Relaxed structures from a DFT study of self-trapped holes (a peroxide at charge +2) in amorphous In-Zn oxide (In:Zn = 1:5)

They can include metastable forms and reference structures, such as a clean host or a free molecule. Learned potentials proposed many of the starting structures, and made any amorphous part.

A periodic cell (In12O78Zn60, charge +2), relaxed in r2SCAN:
150
Lattice="12.1805 0 0 0 12.1805 0 0 0 12.1805" pbc="T T T"
O 4.822 10.548 0.289
Zn 1.143 12.036 0.257
O 9.309 1.421 0.496
O 0.834 1.813 0.696
Zn 5.007 2.704 0.767
O 8.745 7.199 0.998
Zn 8.999 9.14 1.041
In 1.182 4.194 1.121
Zn 6.495 10.648 1.121
O 11.105 3.978 1.226
O 1.055 6.319 1.167
Zn 10.708 6.923 1.206
O 4.233 0.955 1.274
Zn 2.952 6.669 1.256
In 11.032 1.891 1.424
O 11.022 9.032 1.358
Zn 7.826 0.907 1.519
O 3.313 3.603 1.544
Zn 7.679 4.354 1.478
O 4.047 8.232 1.529
O 6.762 2.565 1.627
Zn 0.964 8.999 1.633
O 6.084 5.619 1.679
Zn 3.575 10.159 1.723
O 1.71 10.84 1.667
Zn 2.651 1.813 2.057
O 7.329 9.212 2.101
Zn 7.079 7.237 2.167
O 9.49 11.397 2.601
O 6.763 11.938 2.614
Zn 4.62 4.708 2.739
Zn 4.924 0.254 3.079
Zn 10.517 4.453 3.134
O 10.89 6.4 3.057
Zn 10.831 10.046 3.132
O 0.89 4.272 3.201
O 8.555 4.131 3.281
O 3.279 5.957 3.28
Zn 0.708 6.286 3.277
O 1.632 8.15 3.257
O 10.96 1.903 3.46
Zn 7.03 2.606 3.546
Zn 3.732 7.856 3.474
O 3.872 10.797 3.559
Zn 1.886 11.283 3.619
O 1.923 1.121 3.671
In 7.972 10.422 3.747
Zn 9.636 0.599 3.969
O 7.515 6.911 4.065
Zn 9.48 7.144 4.143
O 5.753 3.949 4.153
O 0.188 10.337 4.241
O 9.58 9.098 4.367
In 0.559 2.688 4.453
Zn 7.31 5.092 4.601
O 4.856 0.967 4.901
O 8.016 1.585 4.851
Zn 2.593 5.213 5.014
O 4.668 8.274 5.052
O 11.041 4.022 5.159
In 1.021 8.581 5.204
Zn 6.601 8.03 5.343
O 6.741 10.081 5.335
Zn 4.727 10.294 5.265
O 0.949 6.352 5.379
O 10.086 11.806 5.523
O 2.636 3.23 5.592
In 2.888 1.01 5.715
In 9.37 2.956 5.687
Zn 4.677 3.518 5.684
O 2.061 11.223 5.845
In 12.128 11.651 5.926
Zn 6.371 0.961 6.102
O 0.535 1.462 6.112
O 9.862 6.817 6.071
O 4.121 5.354 6.316
Zn 9.931 8.845 6.325
O 8.059 4.442 6.388
In 11.553 5.555 6.518
Zn 4.061 7.293 6.614
O 2.409 8.355 6.78
O 11.892 8.675 6.916
O 5.593 2.531 7.123
O 7.032 7.505 7.131
Zn 6.976 10.211 7.294
O 4.698 10.547 7.264
Zn 2.822 10.2 7.385
O 7.28 0.065 7.545
O 9.971 2.081 7.5
In 9.373 12.055 7.461
Zn 2.349 3.35 7.605
O 9.01 9.912 7.627
Zn 11.938 2.262 7.71
In 8.556 6.164 7.66
O 2.925 1.292 7.814
Zn 7.096 3.483 7.818
O 0.556 4.096 7.753
O 11.415 11.581 7.918
Zn 1.108 7.669 7.987
Zn 4.815 5.064 8.174
O 10.633 5.769 8.463
O 4.41 6.952 8.535
Zn 11.874 9.819 8.539
Zn 4.579 1.835 8.707
O 6.728 5.187 8.863
O 1.567 10.4 8.877
O 3.7 3.685 8.979
Zn 2.002 0.208 9.113
In 6.303 7.605 9.133
O 6.719 9.679 9.209
Zn 4.989 10.591 9.256
O 0.489 1.439 9.368
Zn 7.171 0.589 9.487
Zn 9.547 2.411 9.476
O 7.611 2.533 9.461
Zn 0.026 4.813 9.519
O 1.255 6.685 9.546
Zn 8.726 9.441 9.541
O 8.507 7.345 9.627
Zn 11.394 0.048 9.745
O 9.339 0.36 9.677
Zn 10.51 7.173 9.814
O 5.239 0.365 9.905
O 10.774 9.097 9.949
Zn 3.175 7.283 9.959
O 3.912 9.132 10.236
O 10.924 3.386 10.375
Zn 6.92 3.992 10.536
Zn 2.233 9.974 10.703
Zn 3.291 4.306 10.774
Zn 0.473 2.469 10.944
O 2.471 11.95 11.006
O 1.373 4.166 11.154
O 6.18 7.324 11.273
O 5.188 3.873 11.425
O 11.032 6.35 11.51
Zn 8.085 6.697 11.452
Zn 0.78 6.894 11.466
O 8.695 10.174 11.536
O 3.449 6.175 11.567
O 11.539 11.625 11.593
Zn 9.542 12.057 11.591
Zn 4.295 0.068 11.656
Zn 11.488 9.651 11.665
Zn 10.174 4.521 11.757
O 8.23 4.729 11.808
O 1.119 8.831 11.825
O 7.611 11.229 11.761
Zn 4.911 8.67 11.894
Zn 5.321 5.758 12.08

A periodic cell (In12O78Zn60, charge +2), relaxed in HSE06:
150
Lattice="12.1805 0 0 0 12.1805 0 0 0 12.1805" pbc="T T T"
O 4.83 10.543 0.298
Zn 1.132 12.03 0.257
O 9.324 1.396 0.519
O 0.815 1.806 0.697
Zn 5 2.71 0.779
O 8.749 7.198 0.988
Zn 9.005 9.136 1.045
In 1.176 4.195 1.125
Zn 6.503 10.644 1.123
O 11.105 3.977 1.22
O 1.051 6.308 1.167
Zn 10.709 6.928 1.207
O 4.229 0.959 1.271
Zn 2.942 6.67 1.258
In 11.03 1.906 1.427
O 11.023 9.036 1.366
Zn 7.816 0.916 1.521
Zn 7.662 4.357 1.47
O 4.025 8.235 1.534
O 6.758 2.565 1.639
O 3.305 3.612 1.55
Zn 0.954 9.007 1.637
O 6.074 5.626 1.677
Zn 3.571 10.166 1.724
O 1.704 10.841 1.676
Zn 2.649 1.817 2.052
O 7.339 9.208 2.103
Zn 7.098 7.229 2.173
O 9.482 11.391 2.633
O 6.766 11.933 2.613
Zn 4.619 4.726 2.756
Zn 4.927 0.245 3.082
Zn 10.516 4.447 3.136
O 10.888 6.392 3.056
O 0.872 4.254 3.197
Zn 10.83 10.052 3.155
O 8.551 4.143 3.267
O 3.26 5.955 3.292
Zn 0.705 6.276 3.275
O 1.612 8.146 3.268
O 10.966 1.904 3.45
Zn 3.712 7.853 3.48
Zn 7.041 2.639 3.555
O 3.874 10.792 3.562
Zn 1.891 11.286 3.63
O 1.926 1.129 3.675
In 7.968 10.41 3.738
Zn 9.646 0.603 3.979
O 7.527 6.91 4.066
O 5.757 3.97 4.167
Zn 9.491 7.15 4.151
O 0.192 10.332 4.268
In 0.553 2.675 4.441
O 9.576 9.101 4.376
Zn 7.333 5.094 4.608
O 4.854 0.973 4.901
O 8.032 1.609 4.852
Zn 2.579 5.211 5.029
O 4.683 8.259 5.043
O 11.03 4.006 5.166
In 0.996 8.564 5.203
Zn 6.613 8.026 5.346
O 6.756 10.075 5.326
Zn 4.74 10.274 5.262
O 0.927 6.344 5.395
O 10.111 11.833 5.538
O 2.644 3.227 5.59
In 2.895 1.026 5.709
In 9.374 2.949 5.715
Zn 4.679 3.532 5.692
O 2.061 11.26 5.84
In 12.141 11.67 5.931
Zn 6.379 0.979 6.095
O 0.532 1.477 6.103
O 9.863 6.811 6.076
O 4.098 5.355 6.334
Zn 9.936 8.841 6.329
O 8.08 4.441 6.401
In 11.535 5.537 6.511
Zn 4.066 7.298 6.611
O 2.406 8.357 6.746
O 11.897 8.655 6.92
O 5.599 2.538 7.125
O 7.04 7.488 7.133
Zn 6.988 10.222 7.288
O 4.692 10.538 7.257
Zn 2.81 10.202 7.357
O 7.3 0.07 7.529
O 9.976 2.073 7.506
In 9.387 12.049 7.463
Zn 2.351 3.357 7.601
O 9.018 9.92 7.626
Zn 11.944 2.263 7.71
O 0.553 4.101 7.748
In 8.56 6.166 7.658
O 2.919 1.296 7.806
Zn 7.092 3.496 7.824
O 11.423 11.577 7.911
Zn 1.127 7.644 7.959
Zn 4.804 5.077 8.188
O 10.626 5.769 8.446
O 4.423 6.968 8.535
Zn 11.878 9.815 8.526
Zn 4.566 1.839 8.699
O 6.725 5.187 8.863
O 1.572 10.406 8.863
O 3.694 3.692 8.985
Zn 1.993 0.213 9.112
In 6.314 7.603 9.127
O 6.722 9.666 9.193
Zn 4.993 10.578 9.243
O 0.484 1.442 9.374
Zn 7.161 0.603 9.457
Zn 9.547 2.405 9.473
O 7.612 2.535 9.46
Zn 0.021 4.815 9.509
O 1.261 6.691 9.538
Zn 8.729 9.433 9.536
O 8.508 7.337 9.621
Zn 11.393 0.049 9.738
O 9.347 0.359 9.674
Zn 10.509 7.169 9.808
O 5.236 0.362 9.896
O 10.781 9.089 9.939
Zn 3.185 7.284 9.958
O 3.906 9.135 10.24
O 10.921 3.392 10.369
Zn 6.918 3.989 10.535
Zn 2.227 9.976 10.688
Zn 3.289 4.304 10.786
Zn 0.463 2.477 10.947
O 2.462 11.948 11.008
O 1.373 4.162 11.172
O 6.173 7.323 11.26
O 5.19 3.873 11.432
Zn 8.073 6.694 11.449
O 11.037 6.351 11.503
Zn 0.783 6.895 11.463
O 8.689 10.167 11.543
O 3.447 6.179 11.57
O 11.538 11.612 11.58
Zn 9.549 12.054 11.586
Zn 4.287 0.051 11.653
Zn 11.491 9.643 11.658
Zn 10.177 4.527 11.751
O 8.229 4.729 11.804
O 1.121 8.83 11.826
O 7.642 11.198 11.769
Zn 4.892 8.664 11.896
Zn 5.317 5.76 12.076

A periodic cell (In12O78Zn60), relaxed in r2SCAN:
150
Lattice="12.1805 0 0 0 12.1805 0 0 0 12.1805" pbc="T T T"
O 4.862 10.526 0.319
Zn 1.152 11.98 0.284
O 9.355 1.408 0.383
O 0.865 1.801 0.746
Zn 4.916 2.734 0.748
Zn 6.651 10.847 0.896
Zn 8.978 9.104 1.013
Zn 7.572 1.165 1.079
In 1.15 4.172 1.144
O 8.697 7.15 1.087
O 1.025 6.298 1.167
O 4.231 0.96 1.28
O 11.104 3.901 1.254
Zn 2.907 6.687 1.259
Zn 10.684 6.923 1.252
In 11.018 1.764 1.397
Zn 7.65 4.486 1.52
O 11.051 8.95 1.459
O 6.659 2.744 1.636
O 3.276 3.604 1.576
O 4.042 8.209 1.554
Zn 0.916 9.024 1.635
O 6.026 5.694 1.706
Zn 3.622 10.155 1.743
O 1.751 10.822 1.716
Zn 2.623 1.77 2.043
O 7.273 9.309 1.999
Zn 6.999 7.333 2.191
O 9.556 11.376 2.636
O 6.829 12.071 2.553
Zn 4.606 4.705 2.758
Zn 4.99 0.232 3.071
Zn 10.489 4.39 3.132
O 10.857 6.347 3.099
O 0.894 4.275 3.237
Zn 10.807 9.986 3.176
O 8.525 4.143 3.283
O 3.265 5.954 3.306
Zn 0.676 6.283 3.284
O 1.614 8.139 3.268
O 10.947 1.888 3.441
Zn 7.041 2.568 3.521
Zn 3.725 7.846 3.498
O 3.896 10.801 3.57
O 1.916 1.112 3.69
In 7.918 10.495 3.663
Zn 1.895 11.26 3.656
Zn 9.601 0.592 3.969
O 7.476 6.923 4.074
O 5.749 3.934 4.159
Zn 9.453 7.15 4.157
O 0.167 10.333 4.284
In 0.527 2.666 4.444
O 9.502 9.104 4.407
Zn 7.3 5.088 4.609
O 4.874 0.883 4.94
O 7.992 1.592 4.877
Zn 2.567 5.204 5.02
O 4.679 8.289 5.063
O 11.005 3.988 5.17
In 1.006 8.563 5.214
O 6.776 10.123 5.337
Zn 4.766 10.326 5.262
O 0.92 6.333 5.402
Zn 6.63 8.084 5.369
O 2.655 3.232 5.592
O 10.063 11.904 5.597
In 2.894 1.019 5.705
Zn 4.686 3.558 5.703
In 9.355 2.914 5.752
O 2.058 11.233 5.844
In 12.104 11.666 5.949
O 0.518 1.479 6.124
O 9.833 6.812 6.094
Zn 6.38 0.946 6.162
O 4.106 5.378 6.33
O 8.034 4.42 6.407
Zn 9.893 8.854 6.36
In 11.518 5.523 6.523
Zn 4.072 7.317 6.633
O 2.388 8.334 6.803
O 11.877 8.676 6.893
O 5.586 2.552 7.126
O 7.021 7.507 7.153
O 4.73 10.481 7.263
Zn 2.842 10.19 7.355
Zn 6.976 10.265 7.351
O 9.955 2.108 7.579
Zn 2.329 3.348 7.597
In 9.355 12.069 7.56
O 7.254 0.097 7.662
In 8.526 6.139 7.682
O 8.996 9.913 7.694
O 2.883 1.315 7.798
Zn 11.926 2.223 7.76
O 0.54 4.079 7.762
Zn 7.115 3.431 7.87
Zn 1.051 7.651 8.001
O 11.437 11.616 7.957
Zn 4.828 5.081 8.183
O 10.591 5.693 8.462
Zn 11.97 9.866 8.507
O 4.429 6.969 8.559
Zn 4.548 1.851 8.678
O 6.733 5.168 8.871
O 1.646 10.436 8.865
O 3.683 3.713 8.966
Zn 2.033 0.226 9.161
In 6.319 7.65 9.162
O 6.718 9.712 9.285
Zn 4.949 10.578 9.268
O 0.495 1.424 9.41
O 7.581 2.503 9.529
Zn 0.02 4.766 9.542
Zn 9.523 2.351 9.594
O 1.246 6.655 9.556
O 8.511 7.332 9.647
Zn 8.817 9.436 9.633
O 9.404 0.336 9.713
O 5.052 0.349 9.822
Zn 7.069 0.556 9.776
Zn 10.525 7.113 9.792
O 10.991 8.95 9.82
Zn 11.377 0.038 9.859
Zn 3.157 7.289 9.963
O 3.888 9.12 10.274
O 10.927 3.374 10.411
Zn 6.913 3.998 10.565
Zn 2.193 9.967 10.728
Zn 3.259 4.332 10.757
Zn 0.466 2.432 10.996
O 2.485 11.931 11.049
O 1.361 4.14 11.168
O 6.189 7.326 11.293
O 5.155 3.904 11.414
O 10.979 6.33 11.546
Zn 8.111 6.716 11.486
Zn 0.705 6.952 11.471
O 9.177 9.959 11.517
O 3.43 6.184 11.574
Zn 11.289 9.671 11.647
Zn 9.225 11.885 11.628
Zn 4.345 0.044 11.662
O 11.583 11.636 11.675
O 7.166 12.175 11.727
Zn 10.165 4.481 11.809
O 8.219 4.74 11.831
O 1.045 8.859 11.834
Zn 4.929 8.677 11.923
Zn 5.296 5.777 12.092

A periodic cell (In12O78Zn60, charge +1, net moment 1 μB), relaxed in HSE06:
150
Lattice="12.1805 0 0 0 12.1805 0 0 0 12.1805" pbc="T T T"
O 4.904 10.527 0.249
Zn 1.143 11.991 0.255
O 9.399 1.296 0.405
O 0.837 1.769 0.733
Zn 5.003 2.718 0.799
Zn 9.036 9.099 0.933
O 8.728 7.161 1.048
Zn 6.598 10.798 0.985
In 1.188 4.16 1.173
O 1.073 6.269 1.206
O 4.266 0.953 1.273
Zn 7.713 1.049 1.271
O 11.12 3.877 1.255
Zn 2.959 6.674 1.285
Zn 10.709 6.948 1.252
In 11.036 1.786 1.444
O 11.066 8.985 1.393
Zn 7.699 4.441 1.521
O 3.324 3.589 1.582
O 4.091 8.219 1.571
O 1.816 10.841 1.648
O 6.765 2.666 1.662
O 6.092 5.658 1.715
Zn 0.939 9.06 1.684
Zn 3.662 10.153 1.716
O 7.347 9.297 1.944
Zn 2.659 1.777 2.039
Zn 7.072 7.312 2.182
O 9.504 11.452 2.632
O 6.797 12.018 2.58
Zn 4.644 4.716 2.766
Zn 4.967 0.251 3.109
O 10.873 6.34 3.073
Zn 10.811 10.07 3.094
Zn 10.549 4.39 3.152
O 0.91 4.224 3.252
O 8.563 4.156 3.328
O 3.288 5.947 3.291
Zn 0.688 6.287 3.277
O 1.635 8.159 3.307
O 10.931 1.907 3.469
Zn 3.688 7.852 3.524
Zn 7.082 2.616 3.57
In 7.913 10.465 3.645
O 3.932 10.79 3.551
Zn 1.912 11.271 3.602
O 1.946 1.111 3.669
Zn 9.653 0.575 4.059
O 7.473 6.943 4.085
Zn 9.471 7.126 4.141
O 0.21 10.385 4.12
O 5.761 3.941 4.186
O 9.463 9.095 4.215
In 0.542 2.61 4.464
Zn 7.29 5.116 4.61
O 4.858 0.952 4.948
O 8.039 1.631 4.927
Zn 2.544 5.146 4.973
O 11.066 4.009 5.196
O 4.572 8.252 5.156
In 0.982 8.56 5.247
O 0.933 6.349 5.339
O 6.77 10.063 5.317
Zn 4.737 10.282 5.267
Zn 6.52 8.02 5.391
O 2.625 3.172 5.601
O 10.026 11.717 5.599
In 2.862 0.968 5.709
In 9.37 3.023 5.727
Zn 4.652 3.503 5.693
O 2.094 11.178 5.801
In 12.106 11.468 5.961
O 0.493 1.342 6.084
O 9.98 6.925 6.059
Zn 9.809 9.025 6.12
Zn 6.384 1.004 6.151
O 4.033 5.331 6.334
O 8.078 4.517 6.413
In 11.628 5.545 6.537
O 11.741 9.29 6.562
Zn 3.806 7.261 6.682
O 2.185 8.329 6.96
O 7.116 7.534 7.147
O 5.615 2.58 7.152
Zn 2.833 10.178 7.336
Zn 6.893 10.273 7.317
O 4.725 10.514 7.273
In 9.349 0.001 7.508
O 9.965 2.133 7.519
O 7.268 0.066 7.611
Zn 2.361 3.309 7.614
In 8.668 6.247 7.596
Zn 11.96 2.183 7.7
O 2.926 1.25 7.799
Zn 7.113 3.553 7.85
O 0.573 4.049 7.753
O 9.108 9.921 7.787
O 11.396 11.714 7.979
Zn 4.768 5.043 8.177
Zn 11.067 9.871 8.321
O 10.62 5.707 8.402
O 4.41 6.937 8.54
Zn 1.042 8.355 8.602
Zn 4.571 1.812 8.691
O 6.682 5.215 8.901
O 1.652 10.347 8.882
O 3.689 3.656 9.011
Zn 1.989 0.151 9.108
In 6.318 7.501 9.112
O 6.654 9.61 9.207
Zn 4.926 10.537 9.289
O 0.536 1.447 9.395
Zn 9.578 2.424 9.533
O 7.636 2.566 9.468
Zn 0.167 4.828 9.515
Zn 7.174 0.627 9.646
O 1.298 6.662 9.624
O 8.58 7.351 9.643
O 9.359 0.389 9.715
O 11.509 8.713 9.7
Zn 8.541 9.414 9.668
Zn 11.421 0.075 9.819
Zn 10.546 7.057 9.819
O 5.196 0.334 9.883
Zn 3.189 7.208 9.985
O 3.895 9.078 10.289
O 10.981 3.421 10.374
Zn 6.942 4.004 10.555
Zn 3.322 4.285 10.823
Zn 2.231 9.967 10.754
Zn 0.488 2.465 10.975
O 2.481 11.939 11.016
O 1.421 4.126 11.224
O 6.229 7.303 11.259
O 9.327 9.904 11.377
O 5.218 3.865 11.45
Zn 8.13 6.676 11.469
Zn 0.778 6.908 11.514
Zn 11.446 9.577 11.547
O 3.507 6.155 11.623
O 11.02 6.336 11.57
O 11.572 11.578 11.604
Zn 9.47 11.827 11.607
Zn 4.292 0.058 11.659
Zn 10.227 4.497 11.792
O 8.267 4.714 11.832
O 7.331 12.056 11.775
Zn 4.926 8.622 11.912
O 1.135 8.831 11.895
Zn 5.363 5.751 12.104
